Relaxed structures: monolayer Bi2Te3 on AuAl2(111)

The learned potential PET-MAD placed the sheet on the contact. DFT then relaxed the sheet and the contact's outer planes.

The sheet on a slab of the contact (Al6Au3Bi2Te3), relaxed in r2SCAN+rVV10:
14
Lattice="4.3721 0 0 -2.186 3.7863 0 0 0 32.3182" pbc="T T F"
Al 0 2.524 7.039
Au 0 0 7.629
Al 2.186 1.262 8.329
Al 0 0 10.201
Au 2.186 1.262 10.973
Al 0 2.524 11.683
Al 2.186 1.248 13.62
Au 0 2.509 14.255
Al 2.186 3.772 14.907
Te 2.211 3.743 17.66
Bi 0.028 2.478 19.438
Te 2.212 1.218 21.45
Bi -2.159 3.74 23.553
Te 0.027 2.479 25.26

The sheet on a slab of the contact (Al8Au4Bi2Te3), relaxed in r2SCAN+rVV10:
17
Lattice="4.3721 0 0 -2.186 3.7863 0 0 0 35.7235" pbc="T T F"
Al 2.186 1.262 7.081
Au 0 2.524 7.644
Al 0 0 8.346
Al 0 2.524 10.244
Au 0 0 10.984
Al 2.186 1.262 11.755
Al 0 0 13.586
Au 2.186 1.262 14.367
Al 0 2.524 15.066
Al 2.186 1.241 17.013
Au 0 2.502 17.659
Al 2.186 3.765 18.285
Te -2.156 3.741 21.037
Bi 0.033 2.478 22.822
Te 2.217 1.217 24.827
Bi -2.154 3.74 26.932
Te 0.032 2.478 28.639
